Relaxed structures from a DFT study of interstitial O near the interface of amorphous SiO2 on amorphous InGaZnO4

They can include metastable forms and reference structures, such as a clean host or a free molecule. Learned potentials proposed many of the starting structures, and made any amorphous part.

A periodic cell (Ga20In20O151Si35Zn20, charge +2, net moment 2 μB), relaxed in HSE06:
246
Lattice="11 0 0 0 11 0 0 0 26.3236" pbc="T T T"
O 7.659 10.122 0.097
Si 9.317 10.11 0.074
O 4.67 10.281 0.087
O 6.642 1.886 0.419
O 9.874 0.582 0.543
Zn 0.393 5.759 0.475
O 1.608 7.379 0.527
Zn 8.686 2.16 0.585
O 1.893 2.299 0.59
O 4.538 3.678 0.634
Ga 6.212 0.134 0.73
O 1.963 10.26 0.711
O 9.504 6.07 0.863
In 5.451 5.814 1.014
O 6.595 7.617 1.064
O 9.968 9.059 1.121
In 0.775 0.743 1.53
Zn 2.76 3.602 1.772
In 8.58 7.617 1.76
Ga 1.091 8.608 1.913
O 0.978 4.658 2.089
O 8.974 3.22 2.172
O 6.145 10.695 2.493
O 4.287 5.51 2.675
O 7.236 5.687 2.659
Zn 4.644 9.403 2.731
Ga 10.62 3.599 2.842
O 2.813 8.524 2.844
O 0.092 7.427 3.053
O 0.691 10.196 3.065
O 0.391 1.959 3.164
O 5.897 2.687 3.243
O 3.619 0.009 3.397
Zn 7.777 2.586 3.516
O 3.181 3.116 3.639
O 8.234 8.56 3.577
Ga 4.822 4.089 3.724
O 6.89 5.21 3.815
Zn 0.912 5.818 3.79
Zn 3.706 7.028 3.787
Zn 7.596 10.329 3.797
In 5.202 0.996 4.144
Ga 2.26 10.035 4.079
O 8.577 0.935 4.235
O 5.191 8.222 4.356
O 10.409 4.478 4.505
In 10.651 0.687 4.68
In 10.019 8.136 4.685
Zn 6.901 7.617 4.948
O 2.42 6.159 4.956
Ga 2.631 2.235 5.15
O 1.724 0.645 5.363
O 6.383 10.788 5.369
O 4.822 4.646 5.491
In 8.509 4.889 5.478
O 7.35 3.183 5.607
O 8.529 6.89 5.583
O 2.531 9.104 5.648
O 10.367 9.882 5.649
O 4.298 1.839 5.902
Zn 5.098 9.314 6.046
O 0.17 7.073 6.134
O 10.117 1.906 6.339
Ga 3.197 5.02 6.318
In 7.966 1.235 6.377
O 1.945 3.555 6.355
Zn 10.955 3.671 6.399
Ga 1.907 7.566 6.459
Ga 5.716 3.575 6.753
O 6.328 8.016 7.044
In 2.056 10.514 7.241
O 9.547 4.847 7.332
O 3.023 6.449 7.431
O 6.181 1.884 7.614
Ga 10.151 6.646 7.615
Zn 10.084 9.841 7.559
O 4.272 10.18 7.57
Ga 4.559 1.004 7.692
O 6.67 4.932 7.715
O 8.223 10.631 7.676
O 4.066 3.92 7.912
Ga 7.581 8.941 7.999
O 2.792 1.277 8.227
O 9.255 8.134 8.204
O 1.605 8.645 8.172
Zn 10.384 1.657 8.366
Ga 2.425 3.056 8.407
Zn 5.802 6.668 8.432
O 0.36 10.997 8.411
O 8.527 2.274 8.525
Ga 7.989 4.05 8.689
O 0.587 3.259 8.755
O 0.451 6.159 8.861
Ga 6.889 1.487 9.421
In 2.355 7.022 9.389
O 4.411 7.676 9.502
O 5.096 0.734 9.674
Ga 10.833 4.662 9.706
O 6.893 9.132 9.704
Zn 4.848 4.116 9.809
In 4.798 9.65 9.762
O 6.635 3.303 10.012
O 9 4.948 9.952
Zn 0.928 9.645 9.96
O 3.137 3.058 10.234
O 6.344 6.166 10.442
O 3.54 5.594 10.561
O 2.887 10.136 10.73
O 10.31 10.385 10.81
O 7.656 0.762 10.946
In 3.091 1.139 10.894
In 8.375 9.705 11.015
O 1.43 8.029 11.105
Ga 7.993 5.92 11.214
Ga 4.812 6.777 11.298
O 9.823 2.56 11.438
O 0.577 4.988 11.361
Zn 2.42 4.32 11.522
O 9.011 7.357 11.692
Ga 10.585 0.916 11.821
In 7.814 2.694 11.85
O 1.288 1.588 11.958
O 4.778 8.511 12.075
In 0.183 6.929 12.361
O 5.765 2.637 12.563
O 7.673 4.69 12.558
Zn 10.624 3.869 12.656
In 2.713 8.937 12.743
O 7.594 9.487 12.93
O 3.633 1.158 12.986
O 4.585 5.748 13.069
O 9.95 0.058 13.388
O 2.496 4.167 13.45
O 2.217 6.868 13.404
Si 5.102 1.476 13.524
Zn 8.568 7.9 13.608
Ga 5.773 9.149 13.577
O 5.936 0.134 13.692
O 10.253 5.535 13.655
O 10.463 8.412 13.699
Zn 7.94 0.205 13.84
In 6.057 4.435 13.848
O 1.402 10.195 13.762
Si 3.135 5.622 13.905
In 1.884 2.015 13.95
O 8.248 2.113 14.005
Si 10.867 9.91 14.144
O 10.882 2.693 14.173
O 6.667 7.705 14.433
O 4.096 9.209 14.531
O 5.176 2.618 14.705
Si 9.48 2.564 14.99
Si 9.801 5.466 15.205
O 8.704 6.666 15.444
O 9.105 4.046 15.524
O 3.478 5.61 15.481
O 6.433 5.281 15.588
Si 7.059 6.728 15.684
O 10.356 10.052 15.688
O 2.353 1.935 15.861
O 0.089 5.664 16.127
Si 4.061 9.646 16.113
O 9.702 1.553 16.218
O 5.368 10.584 16.288
O 7.883 10.773 16.461
O 2.744 10.442 16.57
Si 9.493 0.011 16.657
O 4.413 3.676 17.032
Si 3.621 5.073 17.011
Si 2.499 0.966 17.114
O 6.697 7.385 17.099
O 4.264 8.399 17.095
Si 6.499 0.157 17.269
O 6.281 1.754 17.413
O 2.121 4.916 17.612
Si 0.608 5.486 17.636
Si 5.287 7.451 17.906
Si 4.94 2.494 17.983
O 4.501 6.05 17.961
O 1.198 1.016 18.059
O 3.766 1.385 18.05
O 9.918 10.755 18.177
O 0.59 6.971 18.274
O 10.6 4.528 18.468
O 6.446 10.486 18.732
Si 10.93 0.732 18.995
O 10.054 2.061 19.268
O 5.31 3.083 19.441
O 5.731 8.036 19.353
O 2.595 8.058 19.629
Si 10.301 3.572 19.74
Si 1.13 7.374 19.726
Si 5.849 9.566 19.916
O 0.401 0.057 20.368
O 3.068 4.057 20.39
O 0.142 8.43 20.443
O 4.326 9.914 20.35
O 9.037 4.1 20.633
O 1.257 6.036 20.613
O 0.598 3.517 20.689
Si 4.633 3.847 20.677
O 5.247 5.332 20.899
Si 3.311 8.784 20.893
Si 1.719 4.575 21.085
Si 0.61 9.747 21.272
O 6.715 9.759 21.254
O 2.154 9.544 21.724
O 4.015 7.62 21.787
O 4.817 2.988 22.034
Si 4.986 6.372 22.105
Si 8.718 3.979 22.213
O 7.384 3.132 22.511
O 6.438 6.96 22.463
O 10.76 9.9 22.612
O 1.895 4.652 22.68
O 6.024 0.848 22.81
Si 6.708 10.389 22.761
O 10.012 3.355 22.942
O 8.868 8.087 22.884
Si 5.997 2.438 22.983
O 8.536 5.438 22.959
O 8.276 10.647 23.102
Si 7.843 6.895 23.212
O 4.34 5.506 23.348
Si 9.412 9.547 23.371
O 6.023 9.417 23.833
Si 2.894 4.965 23.885
O 5.658 2.819 24.529
Si 10.468 3.358 24.491
O 0.634 2.244 24.655
O 2.901 3.575 24.76
O 2.323 6.217 24.753
O 7.57 6.903 24.82
O 9.77 9.597 24.944
O 2.863 8.963 25.043
O 2.872 0.788 25.052
O 10.818 4.827 25.106
Si 2.127 2.239 25.293
O 9.059 3.086 25.297
In 8.628 5.199 25.582
In 6.111 8.421 25.551
Si 2.779 7.458 25.687
Si 3.093 10.371 25.856
Si 5.818 3.183 26.095
O 4.332 7.169 26.127
O 6.757 4.526 26.257

A periodic cell (Ga20In20O150Si35Zn20), relaxed in r2SCAN:
245
Lattice="11 0 0 0 11 0 0 0 26.3236" pbc="T T T"
O 4.469 7.133 0.057
O 7.674 10.044 0.119
Si 9.33 9.991 0.126
O 6.745 4.452 0.219
O 4.633 10.219 0.235
O 6.689 1.805 0.391
Zn 0.509 5.665 0.391
O 1.811 2.244 0.543
O 9.867 0.48 0.58
Zn 8.693 2.047 0.587
O 1.66 7.295 0.608
Ga 6.235 0.072 0.731
O 4.441 3.337 0.681
O 1.892 10.18 0.704
O 9.635 5.893 0.914
O 6.918 7.608 1.14
O 10.059 8.933 1.12
In 0.77 0.711 1.561
In 5.98 5.864 1.597
Zn 2.76 3.545 1.69
Ga 0.998 8.588 1.884
In 8.84 7.381 2.04
O 8.974 3.195 2.11
O 1.044 4.637 2.054
O 6.126 10.718 2.506
Zn 4.55 9.448 2.61
O 4.322 5.507 2.697
Ga 10.625 3.621 2.764
O 2.724 8.527 2.84
O 10.979 7.401 3.079
O 0.613 10.185 3.104
O 0.386 1.985 3.151
O 5.884 2.77 3.225
O 3.537 0.047 3.28
O 7.429 5.922 3.341
Zn 7.769 2.685 3.509
O 3.09 3.097 3.599
O 8.354 8.715 3.594
Ga 4.682 4.042 3.741
Zn 0.912 5.824 3.774
Zn 3.686 7.064 3.774
Zn 7.561 10.389 3.82
In 5.145 1.019 4.068
Ga 2.232 10.043 4.06
O 8.561 1.004 4.227
O 5.184 8.277 4.217
O 10.401 4.535 4.409
Zn 6.939 7.529 4.546
In 10.635 0.714 4.672
In 10.041 8.255 4.794
O 2.417 6.169 4.925
Ga 2.561 2.268 5.153
In 8.431 5.1 5.172
O 1.719 0.65 5.324
O 6.337 10.854 5.341
O 4.816 4.714 5.449
O 7.367 3.328 5.517
O 2.54 9.106 5.618
O 8.509 7.069 5.707
O 4.265 1.892 5.82
O 10.502 9.959 5.783
Zn 5.135 9.299 5.969
O 0.177 7.062 6.127
In 7.976 1.332 6.35
O 10.147 1.964 6.306
O 1.881 3.611 6.315
Zn 10.873 3.771 6.311
Ga 3.18 5.044 6.321
Ga 1.894 7.602 6.473
Ga 5.738 3.668 6.707
O 6.228 8.024 7.032
O 9.448 4.889 7.205
In 2.026 10.546 7.204
O 3.018 6.485 7.422
O 6.175 1.957 7.513
O 4.265 10.211 7.484
Ga 4.558 1.041 7.597
Ga 10.053 6.671 7.561
O 8.176 10.653 7.617
O 6.623 5.015 7.692
Zn 10.052 9.92 7.675
O 4.037 3.97 7.868
Ga 7.539 8.934 7.894
O 2.79 1.328 8.128
O 9.235 8.188 8.233
O 1.596 8.686 8.165
Zn 10.409 1.735 8.33
O 0.374 0.078 8.438
O 8.536 2.314 8.415
Ga 2.419 3.089 8.408
Zn 5.744 6.704 8.422
Ga 8.017 4.121 8.558
O 0.587 3.307 8.763
O 0.393 6.202 8.816
Ga 6.9 1.517 9.338
In 2.32 7.03 9.39
O 4.37 7.691 9.511
O 5.109 0.77 9.574
O 6.867 9.108 9.626
Ga 10.817 4.71 9.7
In 4.792 9.675 9.661
Zn 4.884 4.157 9.8
O 6.668 3.343 9.889
O 8.98 4.978 9.9
Zn 0.984 9.708 9.959
O 3.171 3.08 10.208
O 6.299 6.15 10.435
O 3.51 5.603 10.56
O 2.905 10.18 10.694
O 7.717 0.753 10.818
O 10.348 10.381 10.798
In 3.189 1.18 10.945
In 8.396 9.681 10.887
O 1.43 8.064 11.096
Ga 7.953 5.895 11.21
Ga 4.791 6.778 11.325
O 9.801 2.587 11.393
O 0.576 5.01 11.351
Zn 2.414 4.304 11.515
O 9.002 7.338 11.651
Ga 10.602 0.952 11.769
In 7.756 2.713 11.767
O 1.304 1.64 11.926
O 4.774 8.528 12.07
O 5.737 2.531 12.33
In 0.179 6.944 12.347
Zn 10.595 3.876 12.632
O 7.635 4.684 12.567
In 2.731 8.97 12.731
O 7.596 9.512 12.803
O 3.635 1.14 13.029
O 4.59 5.746 13.075
O 9.952 0.1 13.345
O 2.476 4.191 13.445
O 2.212 6.892 13.403
Si 5.136 1.569 13.525
Zn 8.541 7.936 13.537
Ga 5.782 9.229 13.535
Zn 7.93 0.256 13.634
O 10.242 5.543 13.642
O 5.951 0.162 13.666
O 10.433 8.436 13.664
O 1.392 10.214 13.739
In 5.992 4.257 13.888
Si 3.139 5.641 13.898
In 1.918 2.047 13.954
O 8.232 2.133 13.971
O 10.872 2.702 14.147
Si 10.849 9.938 14.101
O 6.703 7.808 14.415
O 4.109 9.233 14.528
O 5.129 2.572 14.767
Si 9.467 2.564 14.96
Si 9.773 5.47 15.188
O 8.691 6.676 15.447
O 9.084 4.046 15.512
O 6.379 5.346 15.527
O 3.447 5.638 15.489
Si 7.036 6.771 15.638
O 10.343 10.066 15.651
O 2.173 2.05 15.926
O 0.072 5.648 16.118
Si 4.072 9.708 16.095
O 9.686 1.559 16.206
O 5.392 10.614 16.311
O 2.747 10.532 16.489
Si 9.5 0.013 16.649
O 7.898 10.744 16.569
Si 3.624 5.118 17.019
Si 2.496 1.03 17.1
O 4.449 3.753 17.095
O 6.662 7.439 17.061
O 4.223 8.482 17.125
Si 6.509 0.184 17.309
O 6.338 1.789 17.449
O 2.125 4.936 17.635
Si 0.599 5.463 17.621
Si 5.27 7.518 17.892
O 3.802 1.416 17.994
Si 4.977 2.524 17.97
O 4.471 6.125 17.974
O 1.28 1.004 18.16
O 9.997 10.726 18.151
O 0.536 6.942 18.286
O 10.621 4.474 18.46
O 6.398 10.55 18.803
Si 10.971 0.692 19.014
O 10.083 2.013 19.291
O 5.728 8.075 19.357
O 5.309 3.041 19.478
O 2.554 8.038 19.628
Si 10.333 3.53 19.74
Si 1.091 7.345 19.731
Si 5.804 9.596 19.959
O 0.395 0.011 20.407
O 4.263 9.902 20.378
O 3.091 4.069 20.468
O 0.096 8.391 20.459
O 9.046 4.044 20.605
O 1.236 6.02 20.636
O 0.62 3.502 20.714
Si 4.66 3.81 20.721
O 5.313 5.285 20.929
Si 3.279 8.737 20.904
Si 1.724 4.575 21.138
Si 0.578 9.695 21.304
O 6.62 9.771 21.341
O 4.009 7.563 21.768
O 2.116 9.457 21.771
O 4.829 2.944 22.084
Si 5 6.334 22.119
Si 8.719 3.911 22.182
O 7.399 3.038 22.477
O 6.429 6.957 22.511
O 10.72 9.858 22.637
O 1.884 4.696 22.739
O 10.009 3.283 22.918
O 8.53 5.378 22.88
O 8.852 8.022 22.93
Si 6.662 10.347 22.876
O 5.991 0.819 23.006
Si 6.011 2.426 23.061
Si 7.847 6.804 23.234
O 8.246 10.587 23.166
O 4.356 5.458 23.352
Si 9.386 9.484 23.417
Si 2.942 4.881 23.937
O 6.014 9.351 23.957
Si 10.481 3.279 24.463
O 0.641 2.147 24.581
O 5.76 2.952 24.581
O 2.937 3.427 24.695
O 7.585 6.733 24.844
O 2.477 6.058 24.96
O 9.776 9.505 24.979
O 2.873 0.668 25.064
O 10.853 4.744 25.068
O 2.945 8.827 25.133
Si 2.124 2.128 25.265
O 9.072 3.003 25.292
In 6.183 8.264 25.649
In 8.618 5.071 25.702
Si 2.931 7.345 25.867
Si 3.088 10.267 25.909
Si 5.792 3.132 26.205

A periodic cell (Ga40In40O301Si70Zn40, charge +1, net moment 1 μB), relaxed in HSE06:
491
Lattice="11 11 0 -11 11 0 0 0 26.3236" pbc="T T T"
Si -1.717 10.068 0.091
O 7.704 10.124 0.149
Si 9.359 10.116 0.1
O -6.308 10.298 0.081
O -3.409 9.946 0.158
O -1.297 11.541 0.432
O -4.344 12.869 0.428
O 6.709 12.897 0.383
Zn 0.423 5.789 0.518
O 1.549 7.468 0.516
O 9.927 11.587 0.539
O 4.649 14.76 0.543
O 1.595 18.411 0.522
O 1.9 2.362 0.594
Zn -2.23 13.131 0.62
Zn 8.755 13.177 0.568
O -6.456 14.659 0.632
Zn 0.393 16.771 0.567
O -9.01 10.321 0.703
Ga 6.253 11.158 0.704
O 2.194 13.468 0.718
O 2.137 10.413 0.815
Ga -4.762 11.122 0.75
In -5.597 5.773 0.921
O -1.474 6.01 0.925
O -1.508 17.113 0.917
In 5.436 5.824 1.01
O -4.338 7.416 1.101
O 6.578 7.638 1.073
O -0.991 20.056 1.139
O -1.016 9.031 1.156
In -10.173 11.785 1.551
Zn 2.782 3.659 1.794
In -2.368 7.56 1.832
In -2.437 18.654 1.81
Ga 0.954 8.701 1.909
Ga 1.017 19.615 1.924
Zn 2.977 14.859 1.981
O 1 4.696 2.113
O -1.99 3.205 2.166
In 1.907 11.984 2.196
O -2.008 14.229 2.2
O 1.005 15.69 2.176
O -4.867 10.657 2.504
O 6.038 10.79 2.462
O 4.258 5.452 2.648
Zn 4.638 9.368 2.72
O 4.301 16.407 2.676
O -3.812 16.717 2.674
O -8.251 8.509 2.832
O 2.76 8.451 2.844
Zn -6.39 9.385 2.758
Ga -0.362 3.629 2.851
Ga -0.35 14.565 2.865
O 0.02 7.444 3.069
O 0.763 10.216 3.13
O 0.012 18.443 3.072
O 0.672 21.219 3.05
O 0.398 1.983 3.183
O -5.085 13.649 3.23
O 5.957 13.841 3.191
O 3.518 10.927 3.345
O 0.407 12.959 3.268
O -7.407 10.992 3.376
Zn -3.198 13.53 3.517
O 3.096 13.522 3.452
Zn 7.819 13.541 3.504
O -2.791 8.484 3.624
O 8.187 8.637 3.592
O -7.803 14.075 3.628
Ga -6.162 15.047 3.719
Zn 3.685 6.97 3.765
Zn -3.451 10.256 3.838
Zn 7.428 10.366 3.829
Ga 5.532 15.516 3.806
O -4.154 16.185 3.805
Zn 3.646 18.012 3.763
O -3.974 5.58 3.922
Zn 0.876 5.864 3.851
Zn 0.792 16.844 3.882
In 5.024 12.199 4.024
Ga -8.768 10.029 4.081
In -5.817 11.972 4.136
Ga 2.261 9.83 4.158
O -2.432 11.859 4.247
O 8.553 11.895 4.248
O -5.858 8.183 4.32
O 5.166 8.199 4.285
O -0.615 4.511 4.495
O -0.646 15.477 4.514
In -0.366 0.675 4.672
In -0.35 11.609 4.657
In -1.042 19.162 4.714
Zn -4.128 7.381 4.827
In -1.005 8.122 4.754
O 2.388 17.146 4.933
O 2.434 6.121 4.965
Zn 6.843 7.614 4.953
Ga -8.386 13.221 5.146
Ga 2.566 13.194 5.197
O 6.161 10.875 5.26
O -9.285 11.626 5.339
In -2.575 4.94 5.399
O -4.66 10.754 5.363
O 1.741 11.547 5.407
O -6.185 15.616 5.481
O 4.755 15.587 5.471
In -2.549 15.881 5.492
O -2.523 17.883 5.532
O -8.5 9.079 5.634
O -3.657 14.146 5.585
O 7.297 14.172 5.588
O 2.669 9.01 5.718
O -0.524 9.833 5.705
O -0.531 20.864 5.661
O -2.389 6.947 5.816
O -6.711 12.827 5.881
O 4.262 12.875 5.917
Zn -5.884 9.246 6.03
Zn 5.016 9.347 5.999
O 0.214 7.024 6.118
O 0.136 18.039 6.117
O -0.886 1.898 6.312
O 1.915 3.538 6.333
Ga 3.189 4.974 6.323
O -0.866 12.853 6.325
O 1.885 14.567 6.263
Ga 3.148 15.999 6.297
Zn -0.087 3.679 6.372
In -3.022 12.216 6.379
In 7.94 12.279 6.379
Zn -0.091 14.639 6.365
Ga 1.921 7.519 6.53
Ga 1.87 18.559 6.462
Ga -5.302 14.538 6.749
Ga 5.645 14.541 6.76
O -4.708 7.943 7.022
O 6.254 7.999 6.99
In -8.983 10.49 7.222
O -1.523 4.793 7.29
In 2.031 10.488 7.274
O -1.474 15.836 7.322
O 2.969 17.422 7.418
O 3.035 6.383 7.468
Ga -0.957 6.628 7.519
O -6.75 10.137 7.54
O 8.185 10.551 7.492
Zn -0.922 9.81 7.606
O 4.253 10.164 7.599
O -2.782 10.561 7.603
O -4.835 12.838 7.58
O 6.137 12.857 7.616
O -4.325 15.931 7.645
Ga -0.856 17.622 7.626
Zn -0.947 20.831 7.553
O -4.383 4.909 7.685
Ga -6.466 11.961 7.664
Ga 4.517 11.984 7.681
Ga -3.433 8.872 7.945
Ga 7.532 8.901 7.939
O -6.945 14.872 7.904
O 3.999 14.923 7.916
O 1.608 8.618 8.18
O -8.238 12.253 8.15
O 2.755 12.28 8.183
O -1.784 19.109 8.161
O 1.572 19.624 8.164
O -1.749 8.122 8.269
Zn -0.629 1.658 8.352
Ga 2.403 3.014 8.413
Zn -5.227 6.632 8.439
Zn 5.74 6.641 8.417
O -10.675 10.983 8.406
Zn -0.619 12.64 8.364
O 0.345 10.974 8.458
O 8.496 13.234 8.452
O -2.482 13.258 8.461
Ga 2.417 14.035 8.485
Ga -3.021 4.032 8.623
O 0.567 3.25 8.745
Ga -3.025 15.038 8.659
O 0.399 6.152 8.784
O 0.579 14.252 8.754
O 0.426 17.144 8.876
In 2.314 6.976 9.414
Ga -4.152 12.482 9.385
Ga 6.822 12.495 9.416
In 2.34 18.003 9.395
O -6.616 7.645 9.502
O 4.378 7.649 9.511
O -4.133 9.106 9.649
O 6.877 9.129 9.646
O -5.941 11.714 9.639
Ga -0.198 4.679 9.667
In -6.223 9.622 9.729
O 5.045 11.719 9.687
Ga -0.19 15.642 9.72
In 4.77 9.626 9.768
Zn -6.176 15.064 9.839
O -2.032 4.907 9.929
O -4.37 14.307 9.922
O 6.638 14.312 9.942
Zn 4.848 15.101 9.851
O -2.021 15.913 9.947
Zn 0.934 9.652 10.009
Zn 0.935 20.652 9.973
O -7.888 14.014 10.225
O 3.141 14.026 10.271
O -4.686 6.132 10.449
O -4.673 17.146 10.428
O 3.522 5.554 10.568
O 3.515 16.571 10.577
O -8.124 10.133 10.724
O 2.87 10.135 10.764
O 10.322 10.371 10.832
O -3.324 11.733 10.839
In -2.637 9.709 10.935
O -0.681 10.367 10.863
O 7.675 11.733 10.851
In 8.367 9.716 10.954
In -7.851 12.127 10.995
In 3.162 12.131 11.03
O 1.406 8 11.098
O 1.411 19.009 11.099
Ga -3.043 5.839 11.233
Ga -3.044 16.851 11.241
O 0.551 4.976 11.329
Ga -6.201 6.737 11.338
Ga 4.805 6.731 11.322
O -1.218 2.516 11.443
O -1.214 13.519 11.45
O 0.559 15.957 11.37
Zn 2.381 4.28 11.514
Zn 2.403 15.297 11.549
O -2.001 7.273 11.688
O -1.997 18.284 11.686
In -3.245 13.647 11.83
In 7.756 13.653 11.839
Ga -0.401 0.906 11.854
Ga -0.399 11.906 11.874
O 1.296 1.595 11.987
O 1.298 12.598 12.009
O -6.239 8.493 12.066
O 4.772 8.493 12.061
O -5.265 13.5 12.345
In 0.147 6.91 12.355
O 5.735 13.503 12.363
In 0.16 17.907 12.36
Zn -0.413 3.841 12.625
O -3.383 4.632 12.584
O -3.388 15.63 12.576
In -8.29 8.917 12.738
In 2.712 8.913 12.748
Zn -0.423 14.838 12.655
O -3.411 9.486 12.842
O 7.597 9.488 12.856
O 4.592 5.713 13.071
O -7.372 12.134 13.053
O 3.626 12.141 13.089
O 4.586 16.715 13.088
O 2.484 4.168 13.445
O 2.215 6.856 13.385
O -1.056 11.043 13.43
O 9.943 11.038 13.407
O 2.211 17.859 13.394
Ga -5.233 9.196 13.541
Ga 5.771 9.195 13.541
Si -5.865 12.541 13.535
O 2.486 15.172 13.478
Zn -2.474 7.895 13.55
Si 5.139 12.543 13.556
Zn -2.464 18.894 13.559
O -0.743 5.5 13.653
O -0.579 8.384 13.705
O -5.059 11.133 13.669
O 5.945 11.133 13.67
O -0.754 16.506 13.664
O -0.57 19.384 13.702
O -9.614 10.14 13.753
O 1.383 10.129 13.764
Zn -3.079 11.192 13.801
Zn 7.923 11.2 13.815
Si 3.143 5.618 13.891
In -5.021 15.227 13.898
In 5.981 15.228 13.904
Si 3.14 16.627 13.914
In 1.934 2.063 13.992
O -2.756 13.091 14.015
In 1.929 13.068 14.017
O 8.253 13.099 14.02
Si -0.145 20.878 14.146
O -0.115 2.684 14.15
Si -0.148 9.873 14.159
O -0.125 13.68 14.171
O -4.331 7.766 14.417
O 6.671 7.759 14.41
O -6.904 9.215 14.522
O 4.097 9.215 14.519
O -5.866 13.546 14.77
O 5.151 13.544 14.793
Si -1.504 2.551 14.983
Si -1.521 13.541 14.992
Si -1.22 5.459 15.195
Si -1.235 16.447 15.204
O -2.329 6.644 15.415
O -2.33 17.644 15.425
O -1.876 4.028 15.545
O -4.622 5.306 15.532
O 3.444 5.625 15.478
O -1.907 15.02 15.539
O -4.625 16.306 15.528
O 3.432 16.648 15.501
Si -3.976 6.733 15.632
Si -3.979 17.732 15.63
O -0.63 10.019 15.717
O -0.631 21.025 15.702
O -8.852 13 15.957
O 2.117 13.001 15.984
O 0.059 5.711 16.129
Si -6.928 9.683 16.089
Si 4.068 9.688 16.085
O 0.041 16.663 16.148
O -1.256 1.544 16.216
O -1.274 12.538 16.228
O -5.608 10.591 16.29
O 5.389 10.595 16.28
O -8.241 10.503 16.516
O 2.755 10.507 16.512
O -3.098 10.769 16.483
O 7.902 10.786 16.457
Si -1.49 10.999 16.666
Si 9.512 11.008 16.65
Si 3.608 5.111 17.009
Si 3.594 16.117 17.027
O -4.327 7.394 17.058
O 6.669 7.401 17.051
O -6.756 8.448 17.099
O 4.239 8.455 17.095
Si -8.515 11.992 17.132
Si 2.476 11.987 17.149
O -6.597 14.731 17.079
O 4.386 14.733 17.076
Si 6.516 11.189 17.247
Si -4.485 11.18 17.263
O -4.686 12.777 17.421
O 6.312 12.783 17.413
O 2.107 4.963 17.62
Si 0.595 5.526 17.625
O 2.095 15.959 17.64
Si 0.574 16.498 17.648
Si -5.721 7.489 17.879
Si 5.275 7.493 17.871
Si 4.957 13.52 17.945
O 4.469 6.107 17.956
O -7.211 12.408 18.016
O 3.791 12.404 18.015
Si -6.039 13.517 17.955
O 4.468 17.105 17.972
O -1.068 10.748 18.193
O 9.927 10.757 18.178
O -9.735 11.934 18.187
O 1.273 11.913 18.224
O 0.573 7.003 18.29
O 0.541 17.987 18.286
O -0.399 4.553 18.46
O -0.41 15.535 18.507
O -4.535 10.522 18.739
O 6.473 10.521 18.719
Si -0.073 0.715 19.026
Si -0.073 11.699 19.055
O -0.92 2.073 19.256
O -5.254 8.064 19.328
O 5.741 8.068 19.32
O -0.92 13.056 19.288
O -5.662 14.075 19.435
O 5.335 14.08 19.423
O 2.602 8.111 19.612
O 2.579 19.083 19.605
Si -0.674 3.586 19.721
Si 1.159 7.388 19.728
Si 1.126 18.378 19.722
Si -0.674 14.563 19.771
Si -5.14 9.589 19.903
Si 5.873 9.592 19.887
O -6.67 9.934 20.323
O 4.355 9.951 20.34
O 3.098 3.99 20.443
O -10.703 11.051 20.439
O 3.094 15.041 20.401
O 0.172 8.4 20.507
O 0.283 11.031 20.471
O 0.144 19.415 20.475
O -1.933 4.116 20.618
O 1.352 6.037 20.579
O 1.291 17.033 20.591
O 0.617 3.539 20.677
O 0.632 14.512 20.708
Si -6.322 14.829 20.68
Si 4.666 14.844 20.656
O -1.915 15.076 20.704
O 5.241 5.338 20.883
Si -7.684 8.803 20.858
Si 3.335 8.823 20.872
O 5.26 16.337 20.874
Si 1.755 4.573 21.088
Si 1.751 15.579 21.088
O 6.745 9.762 21.228
Si 0.615 9.725 21.339
O -4.294 9.765 21.258
Si 0.607 20.735 21.3
O -6.975 7.634 21.744
O -8.831 9.57 21.698
O 2.186 9.582 21.718
O 4.046 7.652 21.755
O -6.077 13.989 22.038
O 4.878 13.988 22.013
Si -6.002 6.388 22.069
Si 4.997 6.389 22.081
Si -2.243 3.971 22.195
Si -2.209 14.959 22.29
O 6.462 6.941 22.441
O -4.547 6.965 22.42
O 7.458 14.066 22.458
O -3.516 14.071 22.583
O 1.891 4.693 22.688
O -0.172 9.811 22.725
Si 6.749 10.373 22.74
O 1.923 15.696 22.68
O -0.189 20.836 22.677
O -2.111 8.042 22.82
Si -4.255 10.36 22.777
O 6.055 11.829 22.816
O -0.931 3.389 22.927
O -4.93 11.825 22.868
O -2.12 19.062 22.912
O -2.48 5.411 22.953
Si -4.935 13.419 23.019
Si 6.056 13.424 22.951
O -0.894 14.387 23.031
O -2.452 16.423 23.006
O -2.672 10.602 23.079
O 8.32 10.63 23.079
Si -3.155 6.881 23.184
Si -3.157 17.878 23.235
O 4.335 5.551 23.334
O 4.37 16.539 23.328
Si -1.575 9.473 23.397
Si 9.432 9.517 23.395
O 6.084 9.382 23.805
Si 2.891 5.029 23.89
O -4.911 9.371 23.85
Si 2.924 16.016 23.883
Si -0.482 3.388 24.478
O -5.312 13.831 24.545
O 5.758 13.854 24.489
O 0.689 2.282 24.634
Si -0.477 14.424 24.598
O 2.324 6.295 24.746
O 2.364 17.287 24.727
O 2.918 3.648 24.773
O -3.408 6.898 24.794
O 2.957 14.646 24.764
O -3.46 17.901 24.836
O 0.696 13.346 24.86
O -8.139 9.016 25.043
O -1.331 9.414 24.983
O -1.23 20.58 24.969
O -0.146 4.862 25.105
O 2.831 9.046 25.072
O -8.074 11.851 25.064
O 2.938 11.884 25.091
O -0.151 15.914 25.172
Si 2.169 2.294 25.306
O -1.883 3.095 25.275
Si 2.221 13.337 25.421
O -1.91 14.167 25.361
In -2.304 5.235 25.569
In -4.802 8.414 25.613
In 6.091 8.446 25.561
In -2.374 16.231 25.645
Si 2.746 7.536 25.707
Si 2.775 18.516 25.691
Si -7.877 10.419 25.861
Si 3.14 10.451 25.869
Si 5.934 14.211 26.05
Si -5.16 14.169 26.12
O -6.67 7.235 26.16
O 4.294 7.224 26.161
O -4.12 4.531 26.265
O 4.758 10.303 26.306
O -4.247 15.534 26.289
